Relaxed surfaces of ThTe3Pa2 (Cmcm)

Miller indices refer to the conventional cell with roughly a = 3.7 Å, b = 11.5 Å, c = 15.2 Å. A slab's termination, or an adsorbate's site, needn't be the most stable one. Unless it was free, the lattice is the bulk crystal's, which may come from another functional.

A (010) slab (8 Pa, 12 Te and 4 Th atoms, net moment 14.5 μB), relaxed in r2SCAN+rVV10:
24
Lattice="3.8147 0 0 0 15.3858 0 0 0 25.2732" pbc="T T F"
Te 3.808 4.249 7.926
Te 3.808 14.572 7.892
Te 3.808 9.292 8.009
Th 1.9 12.026 8.418
Pa 1.9 1.739 8.46
Pa 1.9 6.807 8.541
Pa 3.808 13.668 11.016
Th 3.808 3.461 11.099
Pa 3.808 8.52 11.144
Te 1.9 0.812 11.369
Te 1.9 11.073 11.36
Te 1.9 6.001 11.459
Te 1.9 13.694 13.797
Te 1.9 3.38 13.896
Te 1.9 8.505 13.887
Pa 3.808 0.827 14.112
Pa 3.808 5.975 14.24
Th 3.808 11.154 14.156
Pa 1.9 14.5 16.714
Th 1.9 4.333 16.838
Pa 1.9 9.432 16.796
Te 3.808 1.599 17.247
Te 3.808 11.942 17.329
Te 3.808 6.879 17.363

A (010) slab (8 Pa, 12 Te and 4 Th atoms, net moment 18.8 μB), relaxed in r2SCAN+rVV10:
24
Lattice="3.8147 0 0 0 15.3858 0 0 0 24.8035" pbc="T T F"
Te 1.907 1.175 7.829
Te 1.907 6.518 7.829
Te 1.907 11.539 8.017
Th 0 3.846 8.06
Pa 0 9.013 8.412
Pa 0 14.066 8.412
Te 1.907 3.846 10.615
Pa 0 1.363 10.707
Pa 0 6.33 10.707
Te 1.907 8.9 10.952
Th 0 11.539 11.045
Te 1.907 14.178 10.952
Th 1.907 3.846 13.758
Te 0 1.207 13.852
Te 0 6.485 13.852
Pa 1.907 9.055 14.096
Pa 1.907 14.023 14.096
Te 0 11.539 14.188
Pa 1.907 1.32 16.392
Pa 1.907 6.373 16.392
Th 1.907 11.539 16.744
Te 0 3.846 16.786
Te 0 8.868 16.975
Te 0 14.211 16.975

A (112) slab (16 Pa, 24 Te and 8 Th atoms, net moment 24.4 μB), relaxed in r2SCAN+rVV10 with the first 18 atoms held:
48
Lattice="6.1659 0 0 2.3601 17.0106 0 0 0 28.684" pbc="T T F"
Te 3.017 10.716 12.051
Pa 5.007 4.934 12.257
Th 2.227 7.562 12.497
Te 4.594 1.828 12.862
Te 1.837 4.352 13.06
Th 6.564 15.629 13.426
Pa 1.425 1.247 13.665
Te 5.774 12.475 13.872
Te 3.41 15.211 14.312
Pa 5.007 9.419 14.372
Pa 2.605 12.225 14.832
Te 4.202 6.432 14.892
Te 1.837 9.169 15.332
Pa 3.827 3.386 15.538
Th 1.047 6.015 15.778
Te 3.414 0.281 16.143
Te 0.657 2.805 16.342
Th 5.384 14.082 16.707
Te 1.192 8.401 7.532
Te 4.745 11.677 8.15
Th 4.268 8.636 8.675
Te 8.113 14.291 8.717
Pa 1.715 11.084 9.179
Te 5.932 2.983 9.409
Te 3.498 5.638 9.454
Pa 6.669 6.064 9.525
Th 7.841 16.981 10.428
Pa 2.745 2.779 10.47
Pa 5.87 13.621 10.729
Te 4.723 16.634 10.801
Pa 6.019 11.017 10.98
Te 5.353 7.998 11.565
Pa 3.31 13.817 11.591
Pa 2.553 16.711 16.983
Te 4.619 10.912 17.1
Te 2.276 13.59 17.538
Pa 3.681 7.928 17.706
Pa 7.539 10.699 18.339
Te 2.973 4.834 18.459
Te 6.634 7.583 18.609
Pa 2.601 1.689 18.746
Th 6.003 4.467 18.736
Te 4.436 15.68 19.726
Te 5.633 1.458 19.804
Pa 7.457 15.324 19.759
Th 4.242 12.413 19.879
Te 3.425 9.414 20.419
Te 7.271 12.494 21.072

A (113) slab (16 Pa, 24 Te and 8 Th atoms, net moment 32 μB), relaxed in r2SCAN+rVV10 with the first 24 atoms held:
48
Lattice="6.1659 0 0 -2.6258 18.8456 0 0 0 25.4619" pbc="T T F"
Te -0.784 6.093 10.772
Pa 0.021 9.125 10.78
Te 0.789 12.221 10.819
Pa 5.007 2.981 10.878
Th 1.579 15.405 10.929
Te 1.969 18.664 10.933
Te 1.837 2.269 11.567
Th 2.227 5.528 11.571
Pa -1.201 17.951 11.623
Te 3.017 8.712 11.681
Pa 3.785 11.808 11.721
Te -1.576 14.839 11.729
Te 4.202 3.999 13.733
Pa 5.007 7.03 13.741
Pa 3.827 0.887 13.839
Te -0.391 10.126 13.781
Th 0.399 13.31 13.891
Te 0.789 16.569 13.894
Te 0.657 0.174 14.529
Th 1.047 3.433 14.533
Te 1.837 6.617 14.643
Pa 3.785 15.856 14.584
Pa 2.605 9.713 14.682
Te 3.41 12.744 14.69
Te 0.347 7.938 7.546
Te 2.034 14.204 7.747
Te 5.774 1.702 7.778
Pa 1.233 10.949 8.107
Te 3.179 4.454 8.268
Pa 0.155 4.82 8.251
Th 2.753 17.353 8.284
Te -0.374 17.029 8.493
Te 4.272 10.828 8.626
Th 3.353 7.66 8.743
Pa 2.645 1.315 8.762
Pa -1.154 13.898 8.851
Pa 3.78 4.94 16.611
Th -0.727 11.178 16.719
Pa -0.019 17.523 16.7
Te 4.52 8.01 16.836
Te 2.999 1.809 16.969
Th -0.128 1.484 17.178
Pa 2.471 14.017 17.211
Te -0.554 14.384 17.194
Pa 1.393 7.889 17.355
Te 0.591 4.634 17.715
Te 3.017 17.136 17.684
Te 2.279 10.9 17.916

A (041) slab (16 Pa, 24 Te and 8 Th atoms, net moment 36 μB), relaxed in r2SCAN+rVV10 with the first 20 atoms held:
48
Lattice="3.8147 0 0 1.9073 31.3253 0 0 0 29.0838" pbc="T T F"
Pa 3.815 18.888 11.973
Te 1.907 3.086 12.223
Te 1.907 16.418 12.634
Pa 3.815 0.616 12.884
Th 3.815 13.841 13.339
Te 1.907 11.186 13.631
Te 3.815 29.548 13.57
Pa 1.907 27.07 13.812
Pa 3.815 8.645 13.925
Te 3.815 24.529 14.106
Te 1.907 6.168 14.167
Th 1.907 21.874 14.398
Pa 3.815 3.774 14.853
Te 3.815 19.298 15.103
Te 1.907 1.304 15.514
Pa 1.907 16.827 15.763
Th 1.907 30.053 16.219
Te 3.815 14.434 16.45
Te 3.815 27.397 16.511
Pa 1.907 11.956 16.692
Te 1.907 28.655 7.809
Te 1.907 23.535 8.213
Pa 3.815 26.177 8.347
Th 3.815 20.883 8.845
Te 1.907 18.187 9.168
Pa 3.815 15.822 10.191
Te 1.907 13.271 10.285
Th 3.815 29.106 10.431
Te 1.907 26.427 10.822
Te 1.907 8.308 11
Pa 3.815 23.8 11.015
Pa 3.815 10.869 11.136
Te 1.907 21.319 11.335
Th 3.815 5.724 11.704
Pa 1.907 24.827 16.6
Te 3.815 9.373 16.962
Th 1.907 6.734 17.287
Pa 1.907 19.897 17.549
Te 3.815 22.442 17.466
Te 3.815 4.129 17.895
Pa 1.907 1.597 18.607
Te 3.815 17.562 18.605
Th 1.907 14.886 18.92
Pa 1.907 9.691 19.468
Te 3.815 12.266 19.581
Pa 1.907 4.625 20.34
Te 3.815 7.238 20.253
Te 3.815 2.199 21.13
